Relaxed structures from a DFT study of an adatom of H on free-standing monolayer MoS2 (2H) under 4% biaxial tension

They can include metastable forms and reference structures, such as a clean host or a free molecule. Learned potentials proposed many of the starting structures, and made any amorphous part.

A slab (HMo36S72, charge -1, net moment 2 μB), relaxed in r2SCAN+rVV10:
109
Lattice="19.7951 0 0 -9.8976 17.1431 0 0 0 19" pbc="T T F"
S 0.019 1.928 7.381
S 3.312 1.911 7.384
S 6.603 1.906 7.378
S 9.894 1.906 7.378
S 13.186 1.911 7.383
S 16.48 1.928 7.38
S -1.648 4.769 7.381
S 1.657 4.772 7.379
S 4.954 4.763 7.378
S 8.249 4.761 7.377
S 11.544 4.764 7.377
S 14.841 4.772 7.378
S -3.298 7.622 7.376
S 0.001 7.622 7.376
S 3.299 7.618 7.376
S 6.599 7.613 7.377
S 9.899 7.614 7.377
S 13.198 7.619 7.375
S -4.944 10.474 7.376
S -1.649 10.476 7.375
S 1.647 10.474 7.376
S 4.943 10.464 7.377
S 8.249 10.462 7.382
S 11.555 10.465 7.377
S -6.591 13.329 7.381
S -3.295 13.331 7.377
S -0.003 13.331 7.377
S 3.292 13.329 7.38
S 6.587 13.306 7.379
S 9.91 13.307 7.379
S -8.218 16.194 7.381
S -4.935 16.19 7.379
S -1.649 16.19 7.377
S 1.637 16.19 7.378
S 4.921 16.194 7.38
S 8.25 16.19 7.452
Mo 0.08 0.045 8.901
Mo 3.324 0.002 8.898
Mo 6.606 0.001 8.893
Mo 9.891 0.001 8.893
Mo 13.173 0.002 8.897
Mo 16.418 0.045 8.9
Mo -1.648 2.868 8.894
Mo 1.665 2.876 8.898
Mo 4.959 2.862 8.895
Mo 8.249 2.859 8.893
Mo 11.539 2.862 8.894
Mo 14.833 2.876 8.897
Mo -3.3 5.722 8.892
Mo 0.003 5.723 8.892
Mo 3.305 5.719 8.892
Mo 6.601 5.713 8.892
Mo 9.897 5.713 8.892
Mo 13.193 5.719 8.892
Mo -4.947 8.572 8.891
Mo -1.649 8.574 8.891
Mo 1.649 8.572 8.891
Mo 4.947 8.564 8.892
Mo 8.249 8.561 8.893
Mo 11.551 8.564 8.891
Mo -6.591 11.422 8.892
Mo -3.296 11.427 8.891
Mo -0.002 11.427 8.891
Mo 3.293 11.422 8.892
Mo 6.589 11.405 8.896
Mo 9.908 11.406 8.896
Mo 8.249 14.194 8.9
Mo -8.237 14.28 8.894
Mo -4.939 14.283 8.893
Mo -1.649 14.284 8.892
Mo 1.642 14.283 8.892
Mo 4.939 14.279 8.893
S 8.249 16.19 10.268
S 0.019 1.937 10.412
S 3.316 1.913 10.409
S 6.605 1.906 10.408
S 9.893 1.906 10.408
S 13.182 1.913 10.408
S 16.478 1.937 10.411
S -1.649 4.772 10.405
S 1.658 4.778 10.409
S 4.954 4.765 10.408
S 8.249 4.762 10.407
S 11.544 4.765 10.407
S 14.84 4.778 10.408
S -3.298 7.623 10.406
S 0 7.624 10.406
S 3.299 7.619 10.407
S 6.599 7.613 10.407
S 9.9 7.613 10.406
S 13.199 7.619 10.406
S -4.944 10.474 10.406
S -1.649 10.476 10.406
S 1.646 10.474 10.406
S 4.939 10.462 10.407
S 8.249 10.458 10.407
S 11.558 10.462 10.407
S -6.589 13.327 10.404
S -3.294 13.33 10.407
S -0.003 13.33 10.406
S 3.291 13.328 10.404
S 6.579 13.3 10.41
S 9.917 13.3 10.41
S -8.21 16.189 10.412
S -4.93 16.188 10.409
S -1.648 16.189 10.408
S 1.633 16.188 10.408
S 4.912 16.189 10.41
H 8.25 16.191 11.625

A slab (HMo36S72, charge -2, net moment 1 μB), relaxed in r2SCAN+rVV10:
109
Lattice="19.7951 0 0 -9.8976 17.1431 0 0 0 19" pbc="T T F"
S 0.018 1.931 7.389
S 3.313 1.91 7.393
S 6.605 1.906 7.388
S 9.894 1.906 7.388
S 13.185 1.909 7.393
S 16.481 1.931 7.388
S -1.648 4.771 7.388
S 1.658 4.773 7.388
S 4.954 4.764 7.388
S 8.249 4.76 7.387
S 11.545 4.764 7.388
S 14.84 4.773 7.389
S -3.297 7.623 7.386
S 0.001 7.623 7.386
S 3.3 7.618 7.386
S 6.6 7.614 7.388
S 9.898 7.614 7.388
S 13.198 7.618 7.386
S -4.944 10.473 7.386
S -1.648 10.475 7.384
S 1.648 10.473 7.386
S 4.942 10.464 7.387
S 8.249 10.461 7.393
S 11.556 10.464 7.388
S -6.589 13.326 7.39
S -3.294 13.33 7.386
S -0.003 13.33 7.386
S 3.292 13.327 7.39
S 6.586 13.303 7.387
S 9.913 13.304 7.387
S -8.214 16.192 7.389
S -4.934 16.19 7.387
S -1.648 16.188 7.386
S 1.637 16.189 7.387
S 4.918 16.193 7.388
S 8.249 16.187 7.459
Mo 0.083 0.045 8.903
Mo 3.327 0.002 8.903
Mo 6.608 -0.001 8.9
Mo 9.891 -0.001 8.9
Mo 13.171 0.001 8.903
Mo 16.415 0.046 8.903
Mo -1.648 2.873 8.899
Mo 1.667 2.875 8.903
Mo 4.959 2.861 8.901
Mo 8.249 2.858 8.9
Mo 11.54 2.861 8.901
Mo 14.832 2.874 8.904
Mo -3.299 5.723 8.899
Mo 0.002 5.723 8.899
Mo 3.306 5.719 8.9
Mo 6.602 5.712 8.9
Mo 9.897 5.712 8.9
Mo 13.193 5.719 8.9
Mo -4.946 8.571 8.899
Mo -1.648 8.574 8.898
Mo 1.65 8.571 8.899
Mo 4.948 8.564 8.9
Mo 8.249 8.561 8.901
Mo 11.55 8.564 8.9
Mo -6.589 11.42 8.899
Mo -3.295 11.426 8.898
Mo -0.002 11.426 8.898
Mo 3.293 11.42 8.899
Mo 6.589 11.404 8.903
Mo 9.909 11.404 8.903
Mo 8.249 14.186 8.903
Mo -8.235 14.278 8.899
Mo -4.938 14.283 8.899
Mo -1.648 14.283 8.899
Mo 1.641 14.283 8.899
Mo 4.94 14.279 8.899
S 8.249 16.187 10.259
S 0.018 1.937 10.412
S 3.316 1.911 10.413
S 6.606 1.905 10.413
S 9.893 1.906 10.413
S 13.183 1.911 10.413
S 16.481 1.937 10.413
S -1.648 4.772 10.409
S 1.658 4.777 10.412
S 4.954 4.765 10.413
S 8.249 4.76 10.413
S 11.545 4.765 10.413
S 14.841 4.777 10.412
S -3.296 7.624 10.411
S 0 7.624 10.411
S 3.299 7.618 10.412
S 6.599 7.613 10.413
S 9.899 7.613 10.413
S 13.199 7.618 10.412
S -4.943 10.473 10.411
S -1.648 10.475 10.411
S 1.646 10.473 10.411
S 4.938 10.462 10.413
S 8.249 10.458 10.412
S 11.56 10.462 10.413
S -6.588 13.326 10.408
S -3.293 13.329 10.411
S -0.003 13.329 10.411
S 3.292 13.326 10.408
S 6.58 13.3 10.415
S 9.919 13.301 10.415
S -8.209 16.189 10.413
S -4.93 16.187 10.413
S -1.648 16.186 10.413
S 1.633 16.187 10.414
S 4.912 16.189 10.413
H 8.248 16.184 11.616

A slab (HMo36S72, charge -2, net moment 3 μB), relaxed in r2SCAN+rVV10:
109
Lattice="19.7951 0 0 -9.8976 17.1431 0 0 0 19" pbc="T T F"
S 3.309 1.919 7.411
S 6.604 1.908 7.404
S 9.901 1.906 7.405
S 13.2 1.904 7.412
S 16.499 1.916 7.408
S 0.03 1.98 7.383
S -1.65 4.778 7.407
S 1.659 4.794 7.402
S 4.955 4.767 7.402
S 8.251 4.762 7.403
S 11.55 4.761 7.405
S 14.846 4.766 7.406
S -3.301 7.625 7.403
S -0.004 7.63 7.401
S 3.295 7.623 7.4
S 6.598 7.614 7.402
S 9.899 7.616 7.405
S 13.197 7.619 7.403
S -4.947 10.475 7.401
S -1.655 10.481 7.401
S 1.639 10.476 7.4
S 4.926 10.454 7.402
S 8.242 10.463 7.411
S 11.551 10.47 7.404
S -6.582 13.326 7.404
S -3.296 13.334 7.401
S -0.005 13.335 7.403
S 3.285 13.327 7.407
S 6.548 13.271 7.381
S 9.915 13.313 7.414
S -8.219 16.189 7.414
S -4.939 16.193 7.404
S -1.648 16.193 7.403
S 1.647 16.191 7.406
S 4.941 16.185 7.408
S 8.295 16.165 7.5
Mo 3.322 0.008 8.923
Mo 6.604 0.002 8.917
Mo 9.897 0 8.918
Mo 16.446 0.03 8.923
Mo 0.11 0.14 8.928
Mo -1.635 2.878 8.921
Mo 1.664 2.904 8.923
Mo 4.958 2.868 8.918
Mo 8.252 2.859 8.917
Mo 11.549 2.858 8.92
Mo 14.849 2.867 8.923
Mo -3.3 5.724 8.918
Mo 0.002 5.736 8.917
Mo 3.307 5.727 8.917
Mo 6.601 5.715 8.917
Mo 9.899 5.713 8.917
Mo 13.198 5.718 8.918
Mo -4.95 8.575 8.916
Mo -1.652 8.579 8.915
Mo 1.644 8.576 8.916
Mo 4.943 8.56 8.917
Mo 8.244 8.561 8.918
Mo 11.55 8.569 8.917
Mo -6.59 11.423 8.918
Mo -3.301 11.431 8.916
Mo -0.007 11.429 8.915
Mo 3.283 11.418 8.917
Mo 6.565 11.394 8.922
Mo 9.904 11.409 8.922
Mo 8.18 14.123 8.925
Mo -8.214 14.269 8.923
Mo -4.938 14.284 8.918
Mo -1.652 14.287 8.916
Mo 1.641 14.284 8.918
Mo 4.938 14.265 8.92
Mo 3.293 17.138 8.923
S 8.302 16.159 10.263
S 3.314 1.922 10.431
S 6.605 1.908 10.43
S 9.899 1.906 10.431
S 13.196 1.907 10.432
S 16.498 1.922 10.434
S -1.65 4.782 10.43
S 1.661 4.8 10.434
S 4.955 4.769 10.432
S 8.251 4.762 10.43
S 11.549 4.763 10.431
S 14.846 4.771 10.432
S -3.301 7.627 10.43
S -0.004 7.632 10.431
S 3.295 7.623 10.432
S 6.597 7.613 10.432
S 9.899 7.615 10.43
S 13.198 7.62 10.431
S 4.922 10.45 10.434
S -4.945 10.475 10.432
S -1.654 10.48 10.43
S 1.637 10.475 10.431
S 8.241 10.458 10.43
S 11.554 10.466 10.434
S -6.577 13.323 10.435
S -3.294 13.333 10.432
S -0.006 13.333 10.43
S 3.282 13.325 10.43
S 9.917 13.305 10.432
S -8.209 16.191 10.433
S -4.934 16.192 10.433
S -1.648 16.192 10.431
S 1.642 16.188 10.432
S 4.936 16.182 10.434
S 0.031 1.992 10.463
S 6.539 13.266 10.462
H 8.254 16.179 11.619

A slab (HMo36S72, charge +1), relaxed in rev-vdW-DF2:
109
Lattice="19.7809 0 0 -9.8905 17.1308 0 0 0 19" pbc="T T F"
S 3.314 1.912 7.345
S 6.601 1.906 7.339
S 9.891 1.905 7.337
S 13.18 1.907 7.34
S 16.467 1.913 7.346
S -1.665 4.769 7.345
S 1.665 4.769 7.345
S 4.955 4.764 7.344
S 8.246 4.762 7.337
S 11.536 4.762 7.338
S 14.827 4.764 7.346
S -3.303 7.619 7.34
S 0 7.611 7.344
S 3.303 7.619 7.339
S 6.598 7.615 7.337
S 9.891 7.614 7.337
S 13.183 7.615 7.338
S -4.947 10.468 7.338
S -1.65 10.468 7.338
S 1.649 10.468 7.338
S 4.947 10.468 7.337
S 8.243 10.465 7.338
S 11.538 10.465 7.338
S -6.593 13.316 7.34
S -3.298 13.324 7.338
S 0 13.324 7.338
S 3.299 13.324 7.338
S 6.593 13.316 7.34
S 9.89 13.313 7.346
S -8.241 16.159 7.346
S -4.948 16.18 7.343
S -1.649 16.18 7.337
S 1.649 16.181 7.338
S 4.949 16.181 7.344
S 8.241 16.16 7.346
S 0 1.903 7.413
Mo 3.295 0.001 8.874
Mo 6.596 0.003 8.869
Mo 9.891 0.002 8.867
Mo 13.185 0.003 8.869
Mo 16.487 0.002 8.875
Mo 1.71 2.89 8.889
Mo 4.962 2.858 8.875
Mo 8.247 2.859 8.867
Mo 11.535 2.859 8.868
Mo 14.819 2.858 8.876
Mo 18.072 2.891 8.889
Mo 0 5.708 8.874
Mo 3.308 5.724 8.875
Mo 6.602 5.715 8.87
Mo 9.89 5.712 8.868
Mo 13.179 5.715 8.871
Mo 16.473 5.724 8.876
Mo -1.652 8.566 8.869
Mo 1.652 8.566 8.869
Mo 4.95 8.568 8.868
Mo 8.244 8.565 8.868
Mo 11.537 8.564 8.868
Mo 14.83 8.568 8.869
Mo -3.298 11.42 8.867
Mo 0 11.419 8.867
Mo 3.298 11.42 8.867
Mo 6.594 11.415 8.869
Mo 9.89 11.411 8.871
Mo 13.186 11.415 8.869
Mo -4.946 14.272 8.869
Mo -1.649 14.276 8.866
Mo 1.649 14.276 8.866
Mo 4.946 14.272 8.869
Mo 8.236 14.26 8.877
Mo 11.545 14.259 8.877
Mo 9.891 17.061 8.89
S 0.001 1.904 10.292
S 3.333 1.906 10.41
S 6.609 1.904 10.401
S 9.89 1.904 10.397
S 13.172 1.904 10.402
S 16.449 1.906 10.411
S -1.668 4.788 10.411
S 1.669 4.788 10.41
S 4.962 4.768 10.402
S 8.247 4.761 10.399
S 11.533 4.761 10.399
S 14.82 4.768 10.403
S -3.305 7.627 10.402
S 0 7.617 10.398
S 3.305 7.626 10.401
S 6.599 7.617 10.399
S 9.89 7.614 10.398
S 13.182 7.617 10.4
S -4.946 10.469 10.398
S -1.649 10.47 10.397
S 1.649 10.47 10.397
S 4.946 10.468 10.398
S 8.241 10.463 10.4
S 11.539 10.463 10.4
S -6.586 13.311 10.402
S -3.296 13.323 10.397
S 0 13.324 10.395
S 3.296 13.323 10.397
S 6.586 13.311 10.402
S 9.89 13.305 10.403
S -8.226 16.147 10.411
S 8.227 16.148 10.411
S -4.942 16.178 10.397
S -1.647 16.179 10.396
S 1.647 16.179 10.397
S 4.943 16.178 10.398
H 0.001 1.905 11.663

A slab (HMo36S72, net moment 1 μB), relaxed in rev-vdW-DF2:
109
Lattice="19.7809 0 0 -9.8905 17.1308 0 0 0 19" pbc="T T F"
S -1.649 10.469 7.35
S 0.017 1.92 7.355
S 3.307 1.91 7.357
S 6.597 1.907 7.351
S 9.886 1.907 7.351
S 13.176 1.91 7.358
S 16.466 1.92 7.355
S -1.649 4.76 7.355
S 1.655 4.767 7.352
S 4.949 4.761 7.351
S 8.242 4.759 7.351
S 11.534 4.761 7.352
S 14.829 4.766 7.352
S -3.298 7.615 7.35
S 0 7.615 7.35
S 3.297 7.614 7.35
S 6.594 7.609 7.351
S 9.889 7.609 7.351
S 13.186 7.614 7.35
S -4.945 10.468 7.35
S 1.647 10.468 7.35
S 4.941 10.46 7.352
S 8.242 10.457 7.357
S 11.542 10.46 7.352
S -6.593 13.324 7.355
S -3.296 13.324 7.35
S -0.001 13.324 7.35
S 3.295 13.323 7.355
S 6.587 13.301 7.355
S 9.896 13.301 7.355
S -8.22 16.186 7.355
S -4.936 16.181 7.352
S -1.649 16.18 7.35
S 1.638 16.181 7.352
S 4.922 16.186 7.356
S 8.242 16.179 7.424
Mo 0.069 0.04 8.892
Mo 3.317 0.003 8.884
Mo 6.599 0.003 8.879
Mo 9.884 0.003 8.879
Mo 13.167 0.004 8.885
Mo 16.415 0.04 8.893
Mo -1.648 2.858 8.882
Mo 1.661 2.871 8.884
Mo 4.954 2.861 8.881
Mo 8.242 2.858 8.879
Mo 11.53 2.861 8.881
Mo 14.822 2.871 8.885
Mo -3.3 5.715 8.879
Mo 0.003 5.715 8.879
Mo 3.302 5.714 8.879
Mo 6.595 5.71 8.879
Mo 9.888 5.71 8.879
Mo 13.182 5.714 8.879
Mo -4.946 8.566 8.878
Mo -1.649 8.566 8.877
Mo 1.648 8.566 8.878
Mo 4.944 8.559 8.879
Mo 8.242 8.556 8.881
Mo 11.539 8.559 8.879
Mo -6.592 11.416 8.879
Mo -3.297 11.421 8.877
Mo -0.001 11.421 8.877
Mo 3.294 11.416 8.879
Mo 6.586 11.402 8.885
Mo 9.898 11.402 8.884
Mo 8.242 14.197 8.892
Mo -8.24 14.275 8.881
Mo -4.941 14.277 8.878
Mo -1.649 14.276 8.878
Mo 1.643 14.277 8.879
Mo 4.942 14.274 8.882
S 8.242 16.179 10.28
S 0.019 1.935 10.414
S 3.312 1.913 10.408
S 6.598 1.906 10.407
S 9.885 1.906 10.408
S 13.171 1.913 10.409
S 16.464 1.935 10.414
S -1.649 4.765 10.404
S 1.655 4.773 10.408
S 4.949 4.762 10.407
S 8.242 4.759 10.407
S 11.534 4.763 10.408
S 14.828 4.773 10.408
S -3.297 7.617 10.405
S 0 7.617 10.405
S 3.296 7.614 10.406
S 6.592 7.608 10.407
S 9.891 7.608 10.407
S 13.187 7.614 10.406
S -4.943 10.468 10.405
S -1.649 10.469 10.404
S 1.646 10.468 10.405
S 4.936 10.456 10.408
S 8.242 10.451 10.409
S 11.547 10.456 10.408
S -6.589 13.322 10.404
S -3.295 13.323 10.405
S -0.003 13.323 10.405
S 3.292 13.321 10.404
S 6.576 13.292 10.414
S 9.907 13.292 10.414
S -8.206 16.181 10.414
S -4.93 16.179 10.408
S -1.649 16.179 10.406
S 1.632 16.179 10.408
S 4.908 16.181 10.414
H 8.243 16.179 11.65
